Relaxed crystal structures

TeO2 (P-421m), relaxed in r2SCAN+rVV10:
{"group": "P-42_1m", "cell": {"a": 4.832, "c": 4.343}, "sites": [["Te", "2c", 0, 0.5, 0.1503], ["O", "4e", 0.1963, 0.6963, 0.8447]]}

Bi2Te5O13 (P-1), relaxed in r2SCAN+rVV10:
{"group": "P-1", "cell": {"a": 7.089, "b": 8.683, "c": 10.596, "alpha": 88.46, "beta": 86.58, "gamma": 74.83}, "sites": [["Bi", "2i", 0.011, 0.2527, 0.255], ["Bi", "2i", 0.4526, 0.48, 0.3224], ["Te", "2i", 0.1163, 0.3473, 0.604], ["Te", "2i", 0.1538, 0.8013, 0.1314], ["Te", "2i", 0.2818, 0.3899, 0.9813], ["Te", "2i", 0.2875, 0.8868, 0.4713], ["Te", "2i", 0.4166, 0.9039, 0.8062], ["O", "2i", 0.0556, 0.3427, 0.0572], ["O", "2i", 0.0424, 0.0175, 0.1701], ["O", "2i", 0.0506, 0.2726, 0.7769], ["O", "2i", 0.0596, 0.8256, 0.5205], ["O", "2i", 0.1267, 0.4959, 0.4036], ["O", "2i", 0.2283, 0.4899, 0.684], ["O", "2i", 0.3041, 0.7298, 0.8016], ["O", "2i", 0.3297, 0.7586, 0.2614], ["O", "2i", 0.3506, 0.2119, 0.2747], ["O", "2i", 0.3324, 0.5155, 0.1104], ["O", "2i", 0.3224, 0.9787, 0.6303], ["O", "2i", 0.4671, 0.1938, 0.0174], ["O", "2i", 0.4614, 0.681, 0.4934]]}

PbTeO3 (P21/m), relaxed in r2SCAN+rVV10:
{"group": "P2_1/m", "cell": {"a": 4.397, "b": 5.707, "c": 6.863, "beta": 102.37}, "sites": [["Pb", "2e", 0.6622, 0.25, 0.3353], ["Te", "2e", 0.1118, 0.75, 0.1554], ["O", "2e", 0.6811, 0.75, 0.1409], ["O", "4f", 0.2149, 0.5109, 0.3471]]}

PbTeO3 (P21/c), relaxed in r2SCAN+rVV10:
{"group": "P2_1/c", "cell": {"a": 6.965, "b": 5.819, "c": 8.734, "beta": 103.51}, "sites": [["Pb", "4e", 0.1759, 0.2105, 0.1761], ["Te", "4e", 0.3454, 0.7338, 0.4504], ["O", "4e", 0.1367, 0.524, 0.3775], ["O", "4e", 0.1952, 0.0025, 0.4201], ["O", "4e", 0.3514, 0.6811, 0.665]]}

Bi2O2(TeO3) (Cm), relaxed in r2SCAN+rVV10:
{"group": "Cm", "cell": {"a": 5.529, "b": 16.469, "c": 14.837, "beta": 101.75}, "sites": [["Bi", "4b", 0.093, 0.1757, 0.186], ["Bi", "4b", 0.8886, 0.1643, 0.8097], ["Bi", "2a", 0.4895, 0, 0.1857], ["Bi", "2a", 0.3372, 0, 0.7914], ["Bi", "2a", 0.1392, 0, 0.3943], ["Bi", "2a", 0.7397, 0, 0.5921], ["Bi", "4b", 0.4451, 0.1692, -0.0122], ["Te", "4b", 0.6767, 0.1694, 0.3942], ["Te", "4b", 0.2612, 0.1705, 0.5999], ["Te", "2a", 0.9357, 0, 0.9868], ["O", "2a", 0.198, 0, 0.2643], ["O", "2a", 0.953, 0, 0.7235], ["O", "4b", 0.4679, 0.2091, 0.2862], ["O", "4b", 0.1491, 0.2062, 0.7037], ["O", "4b", 0.8267, 0.09, 0.3347], ["O", "4b", 0.4854, 0.0915, 0.6564], ["O", "4b", 0.445, 0.1085, 0.4416], ["O", "4b", -0.0097, 0.1041, 0.5476], ["O", "4b", 0.2531, 0.2608, 0.1025], ["O", "4b", 0.1276, 0.2474, 0.8988], ["O", "4b", 0.2686, 0.0911, 0.1041], ["O", "4b", 0.2115, 0.0924, 0.8696], ["O", "2a", 0.7442, 0, 0.076], ["O", "4b", 0.7437, 0.0878, 0.9207]]}

PbTeO3 (P21/c), relaxed in r2SCAN:
{"group": "P2_1/c", "cell": {"a": 7.238, "b": 5.86, "c": 8.88, "beta": 103.49}, "sites": [["Pb", "4e", 0.1764, 0.2001, 0.1791], ["Te", "4e", 0.3365, 0.7286, 0.4472], ["O", "4e", 0.1262, 0.5352, 0.37], ["O", "4e", 0.2153, 0.0117, 0.422], ["O", "4e", 0.336, 0.6737, 0.6561]]}

BaTeO3 (P21/m), relaxed in r2SCAN+rVV10:
{"group": "P2_1/m", "cell": {"a": 4.608, "b": 5.892, "c": 7.021, "beta": 106.06}, "sites": [["Ba", "2e", 0.6618, 0.25, 0.3102], ["Te", "2e", 0.0713, 0.75, 0.1479], ["O", "2e", 0.6529, 0.75, 0.1148], ["O", "4f", 0.179, 0.5109, 0.3281]]}
